Relaxed structures: TiNbAl

In TiNbAl, every Nb atom was replaced by Mo, Ta or W. Each began in the structure of TiNbAl, and the atoms and the lattice relaxed within its symmetry.

TiNbAl (P63/mmc), relaxed in LDA (GPAW):
{"group": "P6_3/mmc", "cell": {"a": 4.539, "c": 5.343}, "sites": [["Al", "2d", "1/3", "2/3", 0.75], ["Nb", "2a", 0, 0, 0], ["Ti", "2c", "1/3", "2/3", 0.25]]}

TiNbAl (P63/mmc), relaxed in MS2 (GPAW):
{"group": "P6_3/mmc", "cell": {"a": 4.597, "c": 5.438}, "sites": [["Al", "2d", "1/3", "2/3", 0.75], ["Nb", "2a", 0, 0, 0], ["Ti", "2c", "1/3", "2/3", 0.25]]}

TiNbAl (P63/mmc), relaxed in HISS (our DFT code):
{"group": "P6_3/mmc", "cell": {"a": 4.575, "c": 5.438}, "sites": [["Al", "2d", "1/3", "2/3", 0.75], ["Nb", "2a", 0, 0, 0], ["Ti", "2c", "1/3", "2/3", 0.25]]}

TiNbAl (P63/mmc), relaxed in HSE06 (our DFT code):
{"group": "P6_3/mmc", "cell": {"a": 4.591, "c": 5.434}, "sites": [["Al", "2d", "1/3", "2/3", 0.75], ["Nb", "2a", 0, 0, 0], ["Ti", "2c", "1/3", "2/3", 0.25]]}

TiMoAl (P63/mmc), relaxed in PBEsol (our DFT code):
{"group": "P6_3/mmc", "cell": {"a": 4.467, "c": 5.301}, "sites": [["Al", "2d", "1/3", "2/3", 0.75], ["Mo", "2a", 0, 0, 0], ["Ti", "2c", "1/3", "2/3", 0.25]]}

TiMoAl (P63/mmc), relaxed in LDA (GPAW):
{"group": "P6_3/mmc", "cell": {"a": 4.431, "c": 5.252}, "sites": [["Al", "2d", "1/3", "2/3", 0.75], ["Mo", "2a", 0, 0, 0], ["Ti", "2c", "1/3", "2/3", 0.25]]}

TiMoAl (P63/mmc), relaxed in SCAN+rVV10 (VASP):
{"group": "P6_3/mmc", "cell": {"a": 4.482, "c": 5.332}, "sites": [["Al", "2d", "1/3", "2/3", 0.75], ["Mo", "2a", 0, 0, 0], ["Ti", "2c", "1/3", "2/3", 0.25]]}

TiMoAl (P63/mmc), relaxed in MS2 (GPAW):
{"group": "P6_3/mmc", "cell": {"a": 4.486, "c": 5.34}, "sites": [["Al", "2d", "1/3", "2/3", 0.75], ["Mo", "2a", 0, 0, 0], ["Ti", "2c", "1/3", "2/3", 0.25]]}

TiMoAl (P63/mmc), relaxed in HISS (our DFT code):
{"group": "P6_3/mmc", "cell": {"a": 4.456, "c": 5.328}, "sites": [["Al", "2d", "1/3", "2/3", 0.75], ["Mo", "2a", 0, 0, 0], ["Ti", "2c", "1/3", "2/3", 0.25]]}

TiMoAl (P63/mmc), relaxed in HSE06 (our DFT code):
{"group": "P6_3/mmc", "cell": {"a": 4.471, "c": 5.334}, "sites": [["Al", "2d", "1/3", "2/3", 0.75], ["Mo", "2a", 0, 0, 0], ["Ti", "2c", "1/3", "2/3", 0.25]]}

TiTaAl (P63/mmc), relaxed in LDA (GPAW):
{"group": "P6_3/mmc", "cell": {"a": 4.522, "c": 5.36}, "sites": [["Al", "2d", "1/3", "2/3", 0.75], ["Ta", "2a", 0, 0, 0], ["Ti", "2c", "1/3", "2/3", 0.25]]}

TiTaAl (P63/mmc), relaxed in SCAN+rVV10 (VASP):
{"group": "P6_3/mmc", "cell": {"a": 4.578, "c": 5.397}, "sites": [["Al", "2d", "1/3", "2/3", 0.75], ["Ta", "2a", 0, 0, 0], ["Ti", "2c", "1/3", "2/3", 0.25]]}

TiTaAl (P63/mmc), relaxed in MS2 (GPAW):
{"group": "P6_3/mmc", "cell": {"a": 4.573, "c": 5.43}, "sites": [["Al", "2d", "1/3", "2/3", 0.75], ["Ta", "2a", 0, 0, 0], ["Ti", "2c", "1/3", "2/3", 0.25]]}

TiTaAl (P63/mmc), relaxed in HISS (our DFT code):
{"group": "P6_3/mmc", "cell": {"a": 4.547, "c": 5.487}, "sites": [["Al", "2d", "1/3", "2/3", 0.75], ["Ta", "2a", 0, 0, 0], ["Ti", "2c", "1/3", "2/3", 0.25]]}

TiTaAl (P63/mmc), relaxed in HSE06 (our DFT code):
{"group": "P6_3/mmc", "cell": {"a": 4.569, "c": 5.471}, "sites": [["Al", "2d", "1/3", "2/3", 0.75], ["Ta", "2a", 0, 0, 0], ["Ti", "2c", "1/3", "2/3", 0.25]]}

TiWAl (P63/mmc), relaxed in PBEsol (our DFT code):
{"group": "P6_3/mmc", "cell": {"a": 4.463, "c": 5.317}, "sites": [["Al", "2d", "1/3", "2/3", 0.75], ["Ti", "2c", "1/3", "2/3", 0.25], ["W", "2a", 0, 0, 0]]}

TiWAl (P63/mmc), relaxed in LDA (GPAW):
{"group": "P6_3/mmc", "cell": {"a": 4.428, "c": 5.268}, "sites": [["Al", "2d", "1/3", "2/3", 0.75], ["Ti", "2c", "1/3", "2/3", 0.25], ["W", "2a", 0, 0, 0]]}

TiWAl (P63/mmc), relaxed in SCAN+rVV10 (VASP):
{"group": "P6_3/mmc", "cell": {"a": 4.469, "c": 5.318}, "sites": [["Al", "2d", "1/3", "2/3", 0.75], ["Ti", "2c", "1/3", "2/3", 0.25], ["W", "2a", 0, 0, 0]]}

TiWAl (P63/mmc), relaxed in MS2 (GPAW):
{"group": "P6_3/mmc", "cell": {"a": 4.473, "c": 5.331}, "sites": [["Al", "2d", "1/3", "2/3", 0.75], ["Ti", "2c", "1/3", "2/3", 0.25], ["W", "2a", 0, 0, 0]]}

TiWAl (P63/mmc), relaxed in HISS (our DFT code):
{"group": "P6_3/mmc", "cell": {"a": 4.457, "c": 5.329}, "sites": [["Al", "2d", "1/3", "2/3", 0.75], ["Ti", "2c", "1/3", "2/3", 0.25], ["W", "2a", 0, 0, 0]]}

TiWAl (P63/mmc), relaxed in HSE06 (our DFT code):
{"group": "P6_3/mmc", "cell": {"a": 4.472, "c": 5.34}, "sites": [["Al", "2d", "1/3", "2/3", 0.75], ["Ti", "2c", "1/3", "2/3", 0.25], ["W", "2a", 0, 0, 0]]}

TiMoAl (P63/mmc), held on the lattice of TiNbAl, relaxed in r2SCAN (our DFT code):
{"group": "P6_3/mmc", "cell": {"a": 4.608, "c": 5.447}, "sites": [["Al", "2d", "1/3", "2/3", 0.75], ["Mo", "2a", 0, 0, 0], ["Ti", "2c", "1/3", "2/3", 0.25]]}

TiMoAl (P63/mmc), held on the lattice of TiNbAl, relaxed in PBEsol (our DFT code):
{"group": "P6_3/mmc", "cell": {"a": 4.578, "c": 5.402}, "sites": [["Al", "2d", "1/3", "2/3", 0.75], ["Mo", "2a", 0, 0, 0], ["Ti", "2c", "1/3", "2/3", 0.25]]}

TiMoAl (P63/mmc), held on the lattice of TiNbAl, relaxed in LDA (GPAW):
{"group": "P6_3/mmc", "cell": {"a": 4.539, "c": 5.343}, "sites": [["Al", "2d", "1/3", "2/3", 0.75], ["Mo", "2a", 0, 0, 0], ["Ti", "2c", "1/3", "2/3", 0.25]]}

TiMoAl (P63/mmc), held on the lattice of TiNbAl, relaxed in SCAN+rVV10 (VASP):
{"group": "P6_3/mmc", "cell": {"a": 4.601, "c": 5.419}, "sites": [["Al", "2d", "1/3", "2/3", 0.75], ["Mo", "2a", 0, 0, 0], ["Ti", "2c", "1/3", "2/3", 0.25]]}

TiMoAl (P63/mmc), held on the lattice of TiNbAl, relaxed in MS2 (GPAW):
{"group": "P6_3/mmc", "cell": {"a": 4.597, "c": 5.438}, "sites": [["Al", "2d", "1/3", "2/3", 0.75], ["Mo", "2a", 0, 0, 0], ["Ti", "2c", "1/3", "2/3", 0.25]]}

TiMoAl (P63/mmc), held on the lattice of TiNbAl, relaxed in HISS (our DFT code):
{"group": "P6_3/mmc", "cell": {"a": 4.575, "c": 5.438}, "sites": [["Al", "2d", "1/3", "2/3", 0.75], ["Mo", "2a", 0, 0, 0], ["Ti", "2c", "1/3", "2/3", 0.25]]}

TiMoAl (P63/mmc), held on the lattice of TiNbAl, relaxed in HSE06 (our DFT code):
{"group": "P6_3/mmc", "cell": {"a": 4.591, "c": 5.433}, "sites": [["Al", "2d", "1/3", "2/3", 0.75], ["Mo", "2a", 0, 0, 0], ["Ti", "2c", "1/3", "2/3", 0.25]]}
